Relaxed structures: Fm-3m LiF(100) on I4/mcm KN3(001)

5 cells of LiF(100) on 1 of KN3(001), with [031] along [010]; the film is strained by −3.4% and −3.4% in the plane and +2.7% along its normal. The learned potential PET-MAD placed the film on the substrate, for up to three pairs of terminations. DFT then relaxed up to 6 Å on each side of the interface, with the rest of the substrate held and the rest of the film rigid, and the same atoms of each slab alone.

The interface (45 F, 12 K, 45 Li and 36 N atoms), relaxed in r2SCAN+rVV10:
138
Lattice="6.0584 0 0 0 6.0584 0 0 0 53.76" pbc="T T F"
N 5.23 3.86 7.448
N 0.84 2.202 7.461
N 0.008 3.033 7.453
K 6.056 0.003 8.874
K 3.036 3.035 8.877
N 5.229 2.196 10.589
N 6.057 3.029 10.585
N 0.827 3.861 10.585
N 3.033 0.002 10.678
N 2.201 0.833 10.674
N 3.862 5.228 10.667
K 0 0.005 12.39
K 3.028 3.033 12.392
N 3.029 0 14.134
N 3.865 0.836 14.134
N 0.836 2.193 14.134
N 0 3.029 14.134
N 5.223 3.865 14.134
N 2.193 5.223 14.134
K 0 0 15.861
K 3.029 3.029 15.861
N 3.029 0 17.587
N 2.193 0.836 17.587
N 5.223 2.193 17.587
N 0 3.029 17.587
N 0.836 3.865 17.587
N 3.865 5.223 17.587
K 0 0 19.314
K 3.029 3.029 19.314
N 3.029 0 21.041
N 3.865 0.836 21.041
N 0.836 2.193 21.041
N 0 3.029 21.041
N 5.223 3.865 21.041
N 2.193 5.223 21.041
K 0 0.003 22.755
K 3.029 3.032 22.765
N 3.028 0.007 24.473
N 2.206 0.847 24.475
N 5.22 2.209 24.46
N 6.058 3.035 24.459
N 0.836 3.862 24.465
N 3.851 5.225 24.475
K 6.058 0.008 26.175
K 3.027 3.041 26.277
N 3.033 0.018 27.526
N 3.922 0.784 27.541
N 2.143 5.309 27.538
F 6.053 0.042 29.94
Li 4.239 0.67 29.918
Li 1.808 5.471 29.925
F 2.399 1.263 29.999
F 4.844 2.488 29.982
F 1.201 3.655 29.988
F 3.647 4.88 30.008
Li 0.591 1.853 30.101
Li 3.023 3.072 30.111
Li 5.455 4.29 30.102
Li 6.052 0.043 32.035
F 4.241 0.652 32.038
Li 2.423 1.236 32.023
Li 3.624 4.908 32.024
F 1.805 5.492 32.038
F 0.598 1.859 32.05
Li 4.837 2.46 32.053
F 3.023 3.071 32.054
Li 1.21 3.684 32.053
F 5.449 4.284 32.052
F 6.052 0.043 34.08
Li 4.235 0.648 34.077
F 2.418 1.253 34.078
Li 0.602 1.859 34.083
F 4.841 2.466 34.081
Li 3.023 3.072 34.081
F 1.205 3.678 34.08
Li 5.444 4.286 34.083
F 3.628 4.89 34.078
Li 1.812 5.497 34.077
Li 6.052 0.043 36.116
F 4.235 0.649 36.116
Li 2.417 1.255 36.116
F 0.6 1.861 36.116
Li 4.841 2.466 36.116
F 3.023 3.072 36.116
Li 1.206 3.678 36.116
F 5.446 4.284 36.116
Li 3.629 4.89 36.116
F 1.811 5.495 36.116
F 6.052 0.043 38.152
Li 4.235 0.649 38.152
F 2.417 1.255 38.152
Li 0.6 1.861 38.152
F 4.841 2.466 38.152
Li 3.023 3.072 38.152
F 1.206 3.678 38.152
Li 5.446 4.284 38.152
F 3.629 4.89 38.152
Li 1.811 5.495 38.152
Li 6.052 0.043 40.188
F 4.235 0.649 40.188
Li 2.417 1.255 40.188
F 0.6 1.861 40.188
Li 4.841 2.466 40.188
F 3.023 3.072 40.188
Li 1.206 3.678 40.188
F 5.446 4.284 40.188
Li 3.629 4.89 40.188
F 1.811 5.495 40.188
F 6.052 0.043 42.224
Li 4.235 0.649 42.224
F 2.417 1.255 42.224
Li 0.6 1.861 42.224
F 4.841 2.466 42.224
Li 3.023 3.072 42.224
F 1.206 3.678 42.224
Li 5.446 4.284 42.224
F 3.629 4.89 42.224
Li 1.811 5.495 42.224
Li 6.055 0.043 44.274
F 4.237 0.649 44.27
Li 2.42 1.254 44.274
F 0.602 1.861 44.27
Li 4.843 2.466 44.274
F 3.025 3.072 44.27
Li 1.208 3.678 44.274
F 5.449 4.284 44.27
Li 3.631 4.889 44.274
F 1.814 5.495 44.27
F 6.055 0.043 46.342
Li 4.237 0.646 46.26
F 2.42 1.255 46.342
Li 0.602 1.858 46.26
F 4.844 2.466 46.342
Li 3.026 3.069 46.26
F 1.209 3.678 46.342
Li 5.449 4.281 46.26
F 3.632 4.89 46.342
Li 1.814 5.493 46.26

The strained slab of Fm-3m LiF(100) alone (45 F and 45 Li atoms), relaxed in r2SCAN+rVV10:
90
Lattice="6.0584 0 0 0 6.0584 0 0 0 30.24" pbc="T T F"
F 6.051 0.048 6.948
F 2.416 1.259 6.948
F 4.84 2.471 6.948
F 1.205 3.683 6.949
F 3.628 4.894 6.949
Li 4.234 0.653 7.006
Li 0.599 1.864 7.007
Li 3.022 3.076 7.008
Li 5.446 4.288 7.008
Li 1.81 5.5 7.007
Li 6.051 0.048 8.996
F 4.234 0.654 9.007
Li 2.416 1.259 8.996
F 0.599 1.866 9.007
Li 4.84 2.471 8.996
F 3.022 3.077 9.007
Li 1.203 3.683 8.996
F 5.445 4.289 9.007
Li 3.628 4.895 8.995
F 1.81 5.501 9.007
F 6.05 0.049 11.046
Li 4.233 0.654 11.047
F 2.415 1.26 11.046
Li 0.598 1.865 11.046
F 4.839 2.472 11.046
Li 3.02 3.078 11.043
F 1.204 3.684 11.045
Li 5.443 4.289 11.047
F 3.627 4.896 11.046
Li 1.809 5.501 11.046
Li 6.05 0.049 13.084
F 4.232 0.655 13.084
Li 2.414 1.261 13.084
F 0.597 1.867 13.084
Li 4.838 2.473 13.084
F 3.02 3.079 13.084
Li 1.203 3.684 13.084
F 5.444 4.29 13.084
Li 3.626 4.896 13.084
F 1.809 5.502 13.084
F 6.05 0.049 15.12
Li 4.232 0.655 15.12
F 2.414 1.261 15.12
Li 0.597 1.867 15.12
F 4.838 2.473 15.12
Li 3.02 3.079 15.12
F 1.203 3.684 15.12
Li 5.444 4.29 15.12
F 3.626 4.896 15.12
Li 1.809 5.502 15.12
Li 6.05 0.049 17.156
F 4.232 0.655 17.156
Li 2.414 1.261 17.156
F 0.597 1.867 17.156
Li 4.838 2.473 17.156
F 3.02 3.079 17.156
Li 1.203 3.684 17.156
F 5.444 4.29 17.156
Li 3.626 4.896 17.156
F 1.809 5.502 17.156
F 6.05 0.049 19.192
Li 4.232 0.655 19.192
F 2.414 1.261 19.192
Li 0.597 1.867 19.192
F 4.838 2.473 19.192
Li 3.02 3.079 19.192
F 1.203 3.684 19.192
Li 5.444 4.29 19.192
F 3.626 4.896 19.192
Li 1.809 5.502 19.192
Li 6.052 0.049 21.242
F 4.234 0.655 21.237
Li 2.417 1.261 21.242
F 0.599 1.867 21.237
Li 4.84 2.472 21.242
F 3.023 3.079 21.237
Li 1.205 3.684 21.242
F 5.446 4.29 21.237
Li 3.629 4.896 21.242
F 1.811 5.502 21.237
Li 4.235 0.652 23.228
Li 0.6 1.864 23.228
Li 3.023 3.076 23.228
Li 5.446 4.287 23.228
Li 1.811 5.499 23.228
F 6.053 0.049 23.309
F 2.418 1.261 23.309
F 4.841 2.473 23.309
F 1.206 3.685 23.309
F 3.629 4.896 23.309
